Relaxed structures: amorphous Sn46Ga34In20 oxide

A learned potential made each cell by melting and quenching, and DFT then relaxed it at 0 K.

A cell of the glass, with its volume free (Ga13In7O64Sn17), relaxed in r2SCAN+rVV10:
101
Lattice="10.8956 0 0 0 10.8956 0 0 0 10.8956" pbc="T T T"
Ga 6.76 0.74 0.142
Sn 8.785 3.287 0.126
Sn 5.382 3.896 0.121
O 2.986 8.854 0.105
O 10.67 2.084 0.17
In 1.728 2.783 0.258
O 7.228 4.715 0.436
O 10.011 4.777 0.694
Sn 3.558 7.039 0.687
In 0.925 8.717 0.718
O 1.463 6.606 0.784
O 8.272 7.24 0.83
O 5.6 7.334 0.781
O 7.18 9.908 0.866
O 7.95 1.832 1.064
O 10.046 9.808 1.125
Sn 3.508 10.838 1.267
O 5.324 0.849 1.359
O 1.493 10.869 1.625
Ga 6.056 8.856 1.858
O 5.135 3.727 2.081
O 1.526 3.751 2.083
O 4.305 9.332 2.387
O 3.289 1.549 2.687
In 10.806 4.89 2.701
O 3.582 6.706 2.651
In 8.223 6.646 2.826
Ga 5.207 1.938 2.897
O 1.444 8.564 2.928
O 8.873 4.475 3.317
O 10.277 6.829 3.281
In 4.849 5.321 3.421
O 6.95 8.334 3.377
Sn 1.002 10.451 3.563
Sn 2.099 2.777 3.732
Ga 3.252 8.289 3.729
O 0.451 1.428 3.954
O 6.578 2.55 4.042
O 6.727 5.789 3.981
O 5.218 0.514 4.25
O 3.618 3.981 4.315
O 0.622 4.027 4.569
Ga 0.412 7.682 4.572
O 2.66 10.082 4.69
Sn 7.569 4.111 4.806
O 10.632 9.456 4.805
O 4.606 7.979 5.05
O 2.197 7.308 5.086
Ga 6.34 8.853 5.084
O 7.855 10.255 5.053
Sn 6.802 1.043 5.558
O 2.595 2.031 5.601
In 10.461 2.258 5.669
Sn 3.827 0.39 5.808
O 8.351 2.475 5.832
O 5.678 4.572 5.95
Ga 0.766 5.058 6.146
Ga 9.376 10.016 6.117
O 10.827 6.709 6.191
Sn 3.973 3.522 6.265
O 5.442 10.101 6.32
O 8.099 5.185 6.511
O 5.193 1.853 6.561
O 2.44 4.786 6.723
Sn 3.333 7.855 6.736
O 6.752 7.95 6.739
O 10.093 0.675 6.962
O 10.648 3.783 7.039
Sn 6.313 6.046 7.188
O 7.398 0.289 7.496
O 1.711 8.918 7.465
O 9.387 8.878 7.513
O 4.318 6.332 7.563
O 3.226 0.49 7.776
Ga 9.122 4.423 7.86
Sn 0.016 7.793 7.995
Sn 6.171 9.49 8.17
Ga 8.823 1.097 8.313
O 4.053 3.381 8.256
O 4.166 8.883 8.339
In 2.945 5.088 8.761
O 9.739 5.864 8.78
O 1.506 6.682 8.824
O 8.815 2.914 8.978
O 6.671 5.506 9.022
Ga 2.546 9.976 8.95
Sn 4.427 1.57 9.107
O 7.249 8.287 9.455
O 5.701 10.852 9.58
O 1.31 4.215 9.759
O 0.838 10.136 9.789
O 8.929 0.06 9.864
O 6.156 2.393 9.932
O 10.385 7.891 10.093
Sn 0.223 5.83 10.246
O 3.101 0.451 10.269
O 4.106 5.454 10.524
Ga 6.962 6.567 10.507
O 3.713 2.782 10.719
Sn 8.683 8.991 10.725
Ga 10.602 0.29 10.819

A cell of the glass, with its volume free (Ga12In8O64Sn17), relaxed in r2SCAN+rVV10:
101
Lattice="10.7951 0 0 0 10.7951 0 0 0 10.7951" pbc="T T T"
O 1.212 1.869 0.157
O 0.074 4.59 0.427
Sn 10.009 2.678 0.63
In 7.435 0.125 0.838
O 3.214 4.779 0.754
Ga 4.968 5.425 0.786
O 8.555 9.079 1.03
O 3.722 1.955 1.154
O 5.422 9.539 1.193
O 1.856 10.23 1.35
Ga 5.498 2.278 1.566
O 1.856 6.89 1.606
O 5.775 4.074 2.041
In 10.725 5.864 2.086
O 8.522 6.261 2.074
In 1.97 1.601 2.305
O 6.707 1.137 2.448
O 10.614 1.814 2.405
O 8.611 3.476 2.354
O 5.139 6.549 2.354
Ga 7.395 4.868 2.621
O 10.611 7.9 2.58
Ga 5.153 8.401 2.553
Sn 1.69 8.644 2.552
Sn 8.657 8.16 2.875
O 0.332 4.233 3.246
O 3.547 8.818 3.381
O 6.717 8.575 3.552
O 8.958 9.993 3.581
O 1.637 0.243 3.832
O 2.969 3.049 3.795
Sn 9.695 2.838 3.975
In 4.633 5.725 4.231
O 4.69 0.394 4.259
In 7.18 0.359 4.325
O 6.77 5.339 4.348
O 2.628 5.987 4.609
O 1.362 8.717 4.62
Sn 1.587 4.276 4.828
O 8.804 7.348 4.79
In 10.526 10.504 4.812
Sn 3.056 10.165 4.946
O 9.027 1.255 5.003
Sn 4.435 2.289 4.964
O 6.433 2.288 5.01
O 0.489 2.596 5.278
O 0.201 5.737 5.339
O 5.031 7.453 5.455
Sn 6.99 7.783 5.474
O 8.742 3.86 5.647
Ga 1.33 7.163 5.617
Ga 6.814 3.995 5.695
O 4.807 4.157 5.773
O 7.104 9.771 5.985
O 3.237 1.277 6.216
Ga 9.494 6.243 6.378
O 0.895 10.662 6.493
O 2.229 3.745 6.698
O 10.554 7.809 6.832
O 3.663 9.619 6.764
Sn 1.374 1.791 6.932
O 7.628 6.532 6.927
Ga 4.198 7.775 7.132
O 2.333 7.351 7.183
Sn 9.047 3.159 7.649
O 7.042 3.84 7.673
O 10.014 4.933 7.721
O 5.615 1.063 7.822
Ga 3.477 4.647 7.752
O 4.659 6.059 7.843
Ga 3.9 0.359 7.892
Sn 6.989 10.36 7.882
O 8.171 1.27 8.089
O 10.6 1.973 8.15
O 5.607 8.634 8.126
Sn 0.868 8.304 8.368
O 8.831 9.469 8.452
O 2.356 1.17 8.646
O 4.149 3.136 8.696
In 6.625 5.989 8.735
Ga 9.683 0.436 8.985
Sn 6.051 2.775 9.096
O 2.177 4.905 9.123
O 0.328 10.061 9.323
O 8.668 6.449 9.493
Ga 10.093 5.274 9.581
O 2.391 8.56 9.673
O 4.039 10.508 9.72
O 9.061 3.554 9.758
O 0.42 6.867 9.772
O 6.844 9.992 9.865
Sn 8.29 8.296 10.044
O 5.982 4.601 10.153
Sn 5.065 8.801 10.162
Sn 2.046 10.637 10.225
In 2.759 3.157 10.328
O 6.551 7.406 10.353
Sn 2.316 6.4 10.502
O 4.198 7.008 10.628
O 9.241 0.919 10.765
O 6.365 1.837 10.76

A cell of the glass, with its volume free (Ga13In7O64Sn17), relaxed in r2SCAN+rVV10:
101
Lattice="10.6886 0 0 0 10.6886 0 0 0 10.6886" pbc="T T T"
Ga 9.579 8.762 0.113
O 3.844 4.643 0.194
O 3.851 1.666 0.471
O 3.326 9.199 0.597
In 1.674 7.635 0.741
Sn 2.339 0.175 1.151
O 0.573 1.16 1.156
O 10.291 7.399 1.244
O 9.284 2.954 1.536
Sn 0.608 3.27 1.464
O 6.527 3.956 1.454
Sn 4.56 3.231 1.587
Sn 4.773 8.093 1.604
O 8.571 9.609 1.558
In 7.081 0.743 1.731
O 5.691 9.906 1.787
O 3.216 6.757 1.861
O 1.117 9.433 2.152
O 0.947 5.189 2.327
O 2.649 3.368 2.418
O 6.459 7.164 2.428
In 10.098 0.166 2.55
O 5.478 1.695 2.873
Ga 7.642 8.55 2.942
O 2.894 0.655 3.026
O 4.729 4.718 3.009
O 8.712 5.033 2.967
Sn 10.217 6.439 3.021
Sn 6.68 5.212 3.116
O 8.438 1.155 3.292
O 0.395 2.563 3.419
Sn 2.852 5.454 3.375
O 4.022 8.802 3.441
Ga 4.684 10.585 3.351
Sn 9.052 3.054 3.673
O 8.972 7.72 3.861
Ga 2.266 2.221 3.958
Ga 1.391 9.147 3.975
O 1.28 7.243 4.077
O 6.821 9.751 4.071
O 7.127 3.441 4.218
O 10.649 10.259 4.46
O 3.867 2.841 4.813
O 4.129 6.418 4.854
O 10.099 5.635 5.014
O 6.899 6.054 4.952
Sn 5.776 2.244 5.125
O 2.088 4.693 5.134
O 4.738 0.364 5.182
Ga 3.693 8.202 5.241
O 2.455 9.554 5.406
O 1.752 1.468 5.625
O 9.564 2.594 5.622
Ga 8.558 6.422 5.668
Sn 6.946 9.797 6.026
Sn 10.576 0.811 6.07
Sn 1.002 6.093 6.127
Ga 5.548 6.551 6.063
Ga 3.193 0.4 6.277
O 5.284 8.45 6.294
O 8.163 8.038 6.394
O 6.694 1.105 6.54
O 5.655 3.792 6.528
In 3.475 3.823 6.594
O 8.891 10.543 6.629
O 2.511 7.292 6.675
O 8.558 5.165 7.186
Ga 9.722 3.462 7.318
O 3.606 1.91 7.494
O 0.038 7.422 7.46
O 0.493 4.685 7.578
O 0.566 9.986 7.566
Ga 6.928 4.397 7.757
O 5.919 6.196 7.799
Sn 9.267 8.936 7.837
O 10.665 1.851 7.866
O 3.384 9.993 7.888
O 7.131 9.526 8.09
Sn 1.932 8.463 8.24
O 8.181 2.936 8.402
O 3.416 4.81 8.358
In 7.444 0.914 8.646
In 5.27 8.82 8.803
In 10.091 6.011 9.027
Ga 0.304 0.51 9.106
O 3.603 7.57 9.082
Sn 3.791 1.01 9.21
O 5.512 0.157 9.426
O 8.886 7.741 9.42
O 6.338 4.386 9.539
Sn 4.853 5.824 9.519
O 9.338 10.417 9.537
O 1.982 0.525 9.825
Ga 2.228 4.634 9.77
O 1.359 6.246 9.862
O 0.779 8.879 9.949
O 1.196 3.281 10.294
O 9.303 4.908 10.475
O 5.652 7.425 10.535
O 7.344 1.692 10.637
Sn 7.922 3.602 10.683

A cell of the glass, with its volume free (Ga12In8O64Sn17), relaxed in r2SCAN+rVV10:
101
Lattice="10.8256 0 0 0 10.8256 0 0 0 10.8256" pbc="T T T"
O 4.106 4.231 0.058
O 8.841 4.301 0.121
O 4.193 7.378 0.227
Sn 1.547 1.205 0.32
O 6.639 5.663 0.334
O 1.174 5.498 0.841
Sn 6.098 7.604 0.793
O 0.068 8.423 0.8
Sn 3.128 5.883 0.905
O 7.773 8.721 1.247
O 5.272 1.253 1.324
O 8.016 1.962 1.359
O 2.539 2.457 1.405
O 2.737 10.106 1.518
Ga 10.293 9.968 1.6
O 9.299 6.463 1.791
Sn 4.343 3.058 1.852
O 5.117 9.04 2.037
O 0.419 0.7 2.08
In 8.049 4.794 2.11
Sn 0.37 6.864 2.223
O 2.307 7.432 2.158
O 3.841 4.998 2.525
O 6.579 6.825 2.592
O 9.014 10.329 2.849
In 5.972 10.668 2.95
Sn 8.967 1.479 3.034
O 6.321 3.99 3.024
O 9.413 3.438 3.135
Sn 8.31 7.838 3.156
Sn 3.304 9.029 3.158
O 10.329 8.141 3.593
O 4.482 2.403 3.723
Ga 1.165 0.703 3.828
O 0.955 5.611 3.832
O 1.828 2.401 3.923
In 5.334 5.855 3.884
O 7.178 1.188 4.004
O 8.399 5.999 4.133
O 7.105 9.099 4.263
O 1.629 9.787 4.299
O 4.346 10.399 4.334
O 3.751 7.395 4.351
Ga 6.207 2.71 4.5
In 0.138 3.69 4.456
O 10.348 1.403 4.68
Ga 2.493 6.088 4.718
O 3.817 4.819 5.194
Sn 3.246 2.841 5.313
In 0.217 8.593 5.562
O 6.158 6.096 5.801
O 7.127 3.532 5.898
Sn 8.036 5.331 5.941
O 5.053 1.961 6.029
O 9.548 9.915 5.99
Sn 7.528 9.957 6.008
O 1.462 3.753 6.096
Ga 4.144 0.082 6.161
O 9.817 4.391 6.19
Ga 9.858 0.887 6.438
O 2.582 1.214 6.391
O 1.801 6.665 6.421
O 9.718 7.038 6.443
O 8.044 0.968 6.702
O 5.846 10.519 7.045
In 4.735 5.34 7.124
Sn 0.233 5.598 7.239
O 7.235 8.355 7.201
O 3.685 9.372 7.154
O 0.912 8.855 7.548
In 6.559 2.155 7.566
O 3.408 3.722 7.663
Ga 2.595 7.995 7.718
Sn 1.594 2.499 7.79
O 10.767 1.443 7.854
O 8.009 5.749 8.032
Ga 8.736 7.478 8.014
O 4.301 7.106 8.071
Sn 5.427 8.825 8.215
O 5.757 4.216 8.547
O 0.846 4.247 8.576
O 8.029 2.819 8.998
O 10.483 6.57 9.008
O 9.249 8.908 9.035
O 5.202 1.781 9.144
Ga 4.079 3.216 9.314
O 2.505 2.066 9.517
Sn 0.346 8.672 9.542
Sn 7.372 4.689 9.611
O 2.19 7.841 9.638
O 6.692 8.254 9.756
O 4.564 9.868 9.862
O 7.264 0.273 9.969
O 1.52 10.31 10.085
Ga 5.488 0.56 10.445
Sn 8.859 1.687 10.436
In 10.762 4.553 10.359
Ga 8.105 9.503 10.386
O 10.759 2.388 10.654
Ga 3.061 9.167 10.763
O 9.635 10.662 10.807

A cell of the glass, with its volume free (Ga13In7O64Sn17), relaxed in r2SCAN+rVV10:
101
Lattice="10.7527 0 0 0 10.7527 0 0 0 10.7527" pbc="T T T"
O 9.662 9.471 0.059
Sn 4.081 0.8 0.206
O 4.097 9.436 0.318
O 3.667 2.905 0.372
O 8.829 6.934 0.487
O 6.485 8.488 0.553
O 0.318 1.3 0.655
Ga 2.902 7.799 0.715
Ga 1.9 2.422 0.881
In 0.293 5.001 0.893
Sn 7.753 5.275 0.931
O 5.717 5.182 1.041
O 2.524 5.806 1.067
O 7.962 1.397 1.267
Sn 8.273 8.658 1.383
O 9.238 4.043 1.504
O 5.502 0.416 1.654
O 2.662 0.868 1.688
Sn 9.772 2.079 1.869
O 1.606 8.828 1.852
Ga 5.175 9.225 1.952
O 4.328 7.549 2.184
O 1.22 3.476 2.251
O 7.306 6.328 2.636
O 0.36 6.011 2.679
Ga 5.347 6.093 2.737
Ga 6.609 1.378 2.807
O 6.741 8.94 2.941
Ga 1.624 10.628 2.902
O 10.5 0.377 3.017
O 4.03 4.531 2.967
O 9.38 8.256 2.998
Sn 2.101 5.023 3.3
Sn 0.631 7.857 3.335
O 6.814 3.271 3.36
O 9.582 2.599 3.75
O 3.718 9.812 3.698
O 7.644 0.301 3.917
Ga 8.449 6.953 4.037
O 2.372 6.894 4.077
O 5.148 1.614 4.211
O 2.153 1.302 4.324
Sn 5.088 3.616 4.498
Ga 8.247 3.6 4.525
O 1.23 9.449 4.479
O 5.659 5.583 4.612
Sn 9.42 0.79 4.734
O 8.873 5.28 4.694
Ga 6.665 9.466 4.723
Ga 3.777 0.557 4.764
O 0.888 4.345 4.843
Ga 3.289 8.316 4.843
O 10.438 7.405 5.156
O 5.084 8.273 5.281
O 3.294 3.756 5.424
O 7.591 7.875 5.423
Sn 1.525 2.643 5.627
O 8.209 2.256 5.846
O 9.421 9.985 5.973
In 10.406 5.546 6.07
O 10.715 1.563 6.181
Sn 5.991 6.759 6.279
Sn 0.364 8.95 6.378
O 6.625 10.328 6.374
O 2.325 8.294 6.528
O 5.473 3.238 6.628
O 3.785 0.665 6.653
O 7.335 5.34 6.83
O 4.175 6.122 7.05
In 5.795 1.187 7.316
Ga 9.297 2.191 7.419
Sn 3.778 4.163 7.428
O 1.205 5.998 7.393
In 8.029 9.082 7.412
O 9.991 3.949 7.508
O 2.046 3.058 7.566
O 9.854 8.119 7.822
O 1.068 10.191 7.832
Ga 2.898 10.462 8.008
O 6.526 7.619 8.056
O 7.43 2.271 8.262
Sn 6.925 4.194 8.312
Sn 2.824 7.189 8.263
O 4.01 9.002 8.3
Sn 0.843 4.424 8.667
O 9.495 1.056 8.888
O 5.077 4.158 9.04
O 2.777 5.111 9.059
O 7.168 9.895 9.136
O 5.414 1.04 9.479
Sn 5.551 8.614 9.547
O 2.527 0.609 9.612
In 0.376 0.121 9.737
O 10.581 5.713 9.797
In 10.323 7.711 9.798
O 1.72 7.969 9.838
In 7.598 0.982 9.99
O 7.893 4.383 9.96
O 4.24 6.983 10.003
O 0.967 3.438 10.341
Sn 4.038 4.896 10.703

A cell of the glass, with its volume free (Ga13In7O64Sn17), relaxed in r2SCAN+rVV10:
101
Lattice="10.7789 0 0 0 10.7789 0 0 0 10.7789" pbc="T T T"
O 2.263 3.291 0.027
O 3.421 5.543 0.119
Sn 6.72 5.883 0.089
O 2.119 0.44 0.236
In 1.319 5.374 0.223
Ga 9.581 7.789 0.335
O 10.052 9.563 0.318
Ga 8.498 3.322 0.375
O 4.261 9.243 0.436
Ga 1.165 9.406 0.43
Ga 4.064 3.74 0.473
O 1.837 7.563 0.487
O 4.902 1.589 0.666
O 7.793 7.616 0.655
Sn 3.836 7.315 0.861
Sn 0.89 2.183 0.966
Ga 3.779 0.195 1.09
O 10.182 3.723 1.205
Sn 6.625 0.83 1.439
O 8.441 1.665 1.423
O 10.408 6.502 1.438
O 7.426 4.521 1.632
O 5.665 6.764 1.575
O 10.756 0.881 2.212
O 4.41 3.966 2.335
O 1.316 9.34 2.273
O 1.605 5.064 2.355
O 2.159 2.115 2.543
O 6.303 9.9 2.479
Sn 9.38 5.132 2.608
Sn 6.985 7.944 2.589
In 1.345 7.215 2.83
O 3.453 7.298 2.815
O 3.573 10.68 2.887
Ga 1.628 0.229 3.07
O 6.3 1.961 3.07
Ga 9.421 1.717 3.238
Ga 6.142 3.912 3.153
O 8.55 6.957 3.3
Sn 2.725 3.856 3.499
O 8.621 3.492 3.65
Ga 4.822 9.758 3.916
O 6.036 5.653 3.983
O 5.889 8.205 4.212
O 10.47 5.329 4.3
O 8.452 0.55 4.378
O 10.748 2.38 4.557
Sn 4.435 6.819 4.579
O 0.752 7.86 4.675
O 2.903 5.497 4.818
O 1.245 0.05 4.858
O 6.007 3.449 5.04
O 3.626 8.677 5.02
Sn 6.726 1.581 5.056
O 3.017 2.702 5.089
O 5.385 0.111 5.239
In 9.6 7.135 5.237
Sn 9.635 3.814 5.508
Ga 6.529 5.098 5.807
O 8.462 8.775 5.783
Sn 1.892 9.112 5.84
Sn 1.498 1.82 5.924
O 8.368 5.396 5.941
O 8.283 2.353 6.2
In 9.473 10.683 6.2
O 5.191 6.314 6.462
O 0.712 3.835 6.573
In 1.849 5.649 6.659
O 0.206 9.379 6.91
O 2.946 10.677 6.858
O 10.614 6.514 7.069
Ga 4.937 10.758 7.098
O 10.717 1.342 7.159
O 6.108 1.469 7.161
O 2.235 7.654 7.299
Ga 7.663 8.656 7.431
O 5.889 9.181 7.602
O 6.411 4.46 7.672
O 9.226 3.79 7.922
Sn 7.369 2.767 7.979
O 2.148 2.129 8.125
O 3.059 4.891 8.132
O 8.516 10.261 8.088
Ga 0.624 8.115 8.209
Sn 4.835 5.538 8.38
O 7.824 7.077 8.353
Sn 0.313 2.966 8.464
Sn 9.349 5.775 8.484
Sn 2.461 0.307 8.838
O 4.414 0.121 8.99
O 0.325 4.784 9.307
O 1.43 9.465 9.32
O 10.341 7.297 9.512
O 5.367 7.055 9.699
In 5.668 9.291 9.658
O 7.854 2.177 9.787
In 8.993 0.244 9.97
O 10.611 1.729 10.033
O 8.381 5.031 10.146
O 5.532 4.326 10.155
O 7.107 10.384 10.677
